Relaxed structures: Fm-3m Ar(110) on C2221 Y3TaO7(100)

4 cells of Ar(110) on 1 of Y3TaO7(100), with [1-10] along [001]; the film is strained by +1.4% and +1.1% in the plane and −0.7% along its normal. The learned potential PET-MAD placed the film on the substrate, for up to three pairs of terminations. DFT then relaxed up to 6 Å on each side of the interface, with the rest of the substrate held and the rest of the film rigid, and the same atoms of each slab alone.

The interface (Ar40O70Ta10Y30), relaxed in r2SCAN+rVV10:
150
Lattice="7.4245 0 0 0 10.4666 0 0 0 51.2" pbc="T T F"
O 3.774 9.032 6.694
Y 2.032 7.79 6.937
O 0.135 6.504 7.12
Y 5.387 7.5 7.051
O 3.511 6.337 7.189
O 4.539 3.683 7.699
O 1.843 4.64 8.593
Ta 3.817 4.973 8.638
O 5.846 8.801 8.567
Y 3.717 10.335 8.614
O 1.893 1.14 8.706
O 1.731 8.833 8.709
Ta 0.07 5.366 8.793
O 5.585 5.987 8.752
O 5.502 1.006 8.993
Y 7.42 10.43 9.117
O 7.055 3.767 9.677
Y 1.805 2.714 10.224
O 3.789 3.909 10.302
O 0.275 6.437 10.272
O 3.564 6.517 10.272
Y 5.551 7.633 10.483
Y 5.457 2.421 10.624
Y 1.97 7.976 10.755
O 3.978 9.224 10.902
O 0.203 1.313 10.962
O 7.219 9.139 10.975
O 3.346 1.372 11.171
Y 3.68 5.197 12.227
Ta 3.712 0 12.444
Ta 0 0 12.459
O 5.568 0.704 12.451
O 5.568 3.781 12.451
O 1.856 3.882 12.451
O 5.568 6.585 12.451
O 1.856 6.686 12.451
O 1.856 9.762 12.451
Y 0 5.233 12.646
O 0.308 1.335 13.823
O 7.117 9.132 13.823
O 3.524 1.288 13.975
O 3.9 9.179 13.975
Y 5.622 2.433 14.186
Y 1.802 8.034 14.186
Y 1.91 2.801 14.442
Y 5.515 7.666 14.442
O 7.236 3.945 14.653
O 0.188 6.521 14.653
O 4.02 3.898 14.805
O 3.405 6.568 14.805
Y 3.712 0 15.982
O 5.568 1.351 16.177
O 1.856 1.453 16.177
O 1.856 4.529 16.177
Ta 0 5.233 16.184
Ta 3.712 5.233 16.169
O 5.568 5.938 16.177
O 5.568 9.014 16.177
O 1.856 9.116 16.177
Y 0 0 16.372
O 7.117 3.898 17.549
O 0.308 6.568 17.549
O 3.9 3.945 17.701
O 3.524 6.521 17.701
Y 1.802 2.801 17.912
Y 5.622 7.666 17.912
Y 5.515 2.433 18.168
Y 1.91 8.034 18.168
O 0.188 1.288 18.379
O 7.236 9.179 18.379
O 3.405 1.335 18.53
O 4.02 9.132 18.53
Y 3.712 5.233 19.708
Ta 0.009 0.033 19.917
Ta 3.701 0.001 19.875
O 5.572 0.657 19.92
O 1.838 6.649 19.865
O 5.594 6.578 19.892
O 1.845 9.722 19.903
O 1.931 3.837 19.989
O 5.498 3.754 19.98
Y 0.041 5.177 20.154
O 0.38 1.384 21.185
O 3.505 1.294 21.394
O 3.917 9.118 21.363
O 7.164 9.217 21.455
Y 1.75 7.957 21.577
Y 5.669 2.402 21.757
Y 5.587 7.626 21.864
Y 1.93 2.715 22.149
O 7.341 3.895 22.062
O 3.448 6.393 22.059
O 0.158 6.498 22.087
O 4.089 3.707 22.768
Y 3.716 10.399 23.232
O 5.64 0.958 23.351
Ta 3.657 5.348 23.566
O 5.559 5.969 23.598
O 1.979 8.794 23.628
O 1.823 1.105 23.657
Ta 7.33 4.967 23.722
Y 0.003 10.291 23.713
O 1.872 4.639 23.762
O 5.269 8.763 23.787
O 6.626 3.672 24.686
O 0.212 6.328 25.181
O 3.575 6.482 25.222
Y 5.751 7.478 25.311
Y 1.687 7.791 25.431
O 7.357 9.019 25.631
Ar 4.97 1.312 26.501
Ar 1.767 3.127 26.806
Ar 5.806 4.662 27.624
Ar 2.311 9.915 27.747
Ar 5.342 8.155 28.334
Ar 1.727 6.426 28.358
Ar 7.097 1.504 29.405
Ar 3.492 2.149 29.822
Ar 4.209 5.435 30.702
Ar 0.446 8.862 30.866
Ar 0.437 4.501 31.211
Ar 4.085 9.453 31.36
Ar 2.265 1.732 33.192
Ar 5.977 1.732 33.192
Ar 2.265 6.965 33.192
Ar 5.977 6.965 33.192
Ar 0.409 4.348 35.009
Ar 4.121 4.348 35.009
Ar 0.409 9.582 35.009
Ar 4.121 9.582 35.009
Ar 2.265 1.732 36.825
Ar 5.977 1.732 36.825
Ar 2.265 6.965 36.825
Ar 5.977 6.965 36.825
Ar 0.409 4.348 38.642
Ar 4.121 4.348 38.642
Ar 0.409 9.582 38.642
Ar 4.121 9.582 38.642
Ar 2.256 1.725 40.607
Ar 5.968 1.725 40.607
Ar 2.256 6.958 40.607
Ar 5.968 6.958 40.607
Ar 0.401 4.336 42.518
Ar 4.113 4.336 42.518
Ar 0.401 9.57 42.518
Ar 4.113 9.57 42.518
Ar 2.25 1.727 44.394
Ar 5.963 1.727 44.394
Ar 2.25 6.96 44.394
Ar 5.963 6.96 44.394

The strained slab of Fm-3m Ar(110) alone (Ar40), relaxed in r2SCAN+rVV10:
40
Lattice="7.4245 0 0 0 10.4666 0 0 0 30.24" pbc="T T F"
Ar 0.372 4.535 6.659
Ar 4.083 4.517 6.662
Ar 0.335 9.438 6.671
Ar 4.04 9.445 6.669
Ar 2.196 1.733 8.375
Ar 5.909 1.739 8.353
Ar 2.211 6.978 8.708
Ar 5.923 6.981 8.712
Ar 0.36 4.26 10.444
Ar 4.06 4.275 10.424
Ar 0.37 9.71 10.439
Ar 4.058 9.689 10.435
Ar 2.292 1.756 12.379
Ar 6.004 1.756 12.379
Ar 2.292 6.99 12.379
Ar 6.004 6.99 12.379
Ar 0.436 4.373 14.196
Ar 4.148 4.373 14.196
Ar 0.436 9.606 14.196
Ar 4.148 9.606 14.196
Ar 2.292 1.756 16.012
Ar 6.004 1.756 16.012
Ar 2.292 6.99 16.012
Ar 6.004 6.99 16.012
Ar 0.436 4.373 17.829
Ar 4.148 4.373 17.829
Ar 0.436 9.606 17.829
Ar 4.148 9.606 17.829
Ar 2.283 1.749 19.794
Ar 5.995 1.749 19.794
Ar 2.283 6.983 19.794
Ar 5.995 6.983 19.794
Ar 0.428 4.361 21.705
Ar 4.14 4.361 21.705
Ar 0.428 9.594 21.705
Ar 4.14 9.594 21.705
Ar 2.277 1.751 23.581
Ar 5.989 1.751 23.581
Ar 2.277 6.985 23.581
Ar 5.989 6.985 23.581

The interface (Ar40O70Ta10Y30), relaxed in r2SCAN+rVV10:
150
Lattice="7.4245 0 0 0 10.4666 0 0 0 50.4" pbc="T T F"
O 0.417 5.603 6.503
Y 1.812 3.133 6.713
O 3.75 4.046 6.79
Y 1.044 7.568 7.101
O 2.958 6.765 7.257
O 7.15 3.183 7.503
O 2.068 1.515 8.007
O 5.77 9.064 8.112
Ta 7.237 4.912 8.197
Ta 3.646 5.288 8.196
O 5.526 5.796 8.273
O 1.766 9.24 8.334
O 1.81 4.463 8.45
Y 3.766 0.016 8.608
O 5.46 1.238 8.599
Y 7.321 0.11 8.66
O 0.405 6.81 9.03
O 3.897 3.983 9.811
Y 5.637 7.655 9.776
O 3.588 6.558 9.889
Y 1.845 2.888 10.08
O 7.236 4.234 10.06
Y 5.592 2.62 10.236
Y 1.927 7.981 10.278
O 0.251 1.337 10.523
O 4.019 9.201 10.534
O 7.19 9.177 10.54
O 3.355 1.291 10.628
Y 3.761 5.263 11.8
Ta 0 0 12.044
Ta 3.712 0 12.029
O 5.568 0.704 12.037
O 5.568 3.781 12.037
O 1.856 3.882 12.037
O 5.568 6.585 12.037
O 1.856 6.686 12.037
O 1.856 9.762 12.037
Y 0 5.233 12.231
O 0.308 1.335 13.409
O 7.117 9.132 13.409
O 3.524 1.288 13.56
O 3.9 9.179 13.56
Y 5.622 2.433 13.771
Y 1.802 8.034 13.771
Y 1.91 2.801 14.027
Y 5.515 7.666 14.027
O 7.236 3.945 14.239
O 0.188 6.521 14.239
O 4.02 3.898 14.39
O 3.405 6.568 14.39
Y 3.712 0 15.567
O 5.568 1.351 15.762
O 1.856 1.453 15.762
O 1.856 4.529 15.762
Ta 0 5.233 15.77
Ta 3.712 5.233 15.755
O 5.568 5.938 15.762
O 5.568 9.014 15.762
O 1.856 9.116 15.762
Y 0 0 15.957
O 7.117 3.898 17.134
O 0.308 6.568 17.134
O 3.9 3.945 17.286
O 3.524 6.521 17.286
Y 1.802 2.801 17.497
Y 5.622 7.666 17.497
Y 5.515 2.433 17.753
Y 1.91 8.034 17.753
O 0.188 1.288 17.964
O 7.236 9.179 17.964
O 3.405 1.335 18.115
O 4.02 9.132 18.115
Y 3.712 5.233 19.293
O 1.776 6.633 19.401
O 5.653 6.554 19.443
Ta 3.716 0.005 19.468
O 5.584 0.706 19.502
O 1.862 9.747 19.502
Ta 0.018 10.445 19.474
O 5.466 3.737 19.56
O 1.93 3.792 19.575
Y 0.05 5.149 19.736
O 7.069 9.142 20.861
O 0.315 1.235 20.993
O 3.482 1.25 21.004
O 3.976 9.092 20.968
Y 1.88 7.817 21.229
Y 5.633 2.43 21.262
O 3.524 6.212 21.425
Y 5.574 7.559 21.417
O 7.296 3.867 21.642
O 0.208 6.439 21.7
Y 1.932 2.775 21.759
O 4.119 3.612 22.523
Y 3.602 10.303 22.849
O 1.742 9.169 22.879
Y 0.056 10.404 22.884
O 5.533 5.965 23.034
O 5.477 1.177 23.217
O 1.821 4.651 23.269
Ta 7.359 5.147 23.311
Ta 3.54 5.514 23.297
O 2.05 1.335 23.42
O 5.772 8.89 23.448
O 3.435 7.246 23.986
O 6.707 3.659 24.266
Y 4.79 2.864 24.444
O 0.02 6.374 24.747
Y 5.515 7.298 24.788
O 4.178 4.866 25.003
Ar 3.65 9.504 26.341
Ar 0.108 9.585 26.294
Ar 2.33 2.56 26.512
Ar 6.228 2.821 27.326
Ar 1.894 6.195 27.592
Ar 5.577 6.489 27.84
Ar 1.873 0.208 29.184
Ar 5.526 10.446 29.176
Ar 3.721 3.534 29.909
Ar 0.002 2.881 30.714
Ar 0.035 7.815 30.7
Ar 3.68 7.776 30.701
Ar 1.863 0.09 32.634
Ar 5.575 0.09 32.634
Ar 1.863 5.323 32.634
Ar 5.575 5.323 32.634
Ar 0.007 2.706 34.451
Ar 3.719 2.706 34.451
Ar 0.007 7.94 34.451
Ar 3.719 7.94 34.451
Ar 1.863 0.09 36.268
Ar 5.575 0.09 36.268
Ar 1.863 5.323 36.268
Ar 5.575 5.323 36.268
Ar 0.007 2.706 38.084
Ar 3.719 2.706 38.084
Ar 0.007 7.94 38.084
Ar 3.719 7.94 38.084
Ar 1.854 0.083 40.049
Ar 5.566 0.083 40.049
Ar 1.854 5.316 40.049
Ar 5.566 5.316 40.049
Ar 3.711 2.694 41.96
Ar 7.423 2.694 41.96
Ar 3.711 7.928 41.96
Ar 7.423 7.928 41.96
Ar 1.848 0.085 43.836
Ar 5.56 0.085 43.836
Ar 1.848 5.318 43.836
Ar 5.56 5.318 43.836
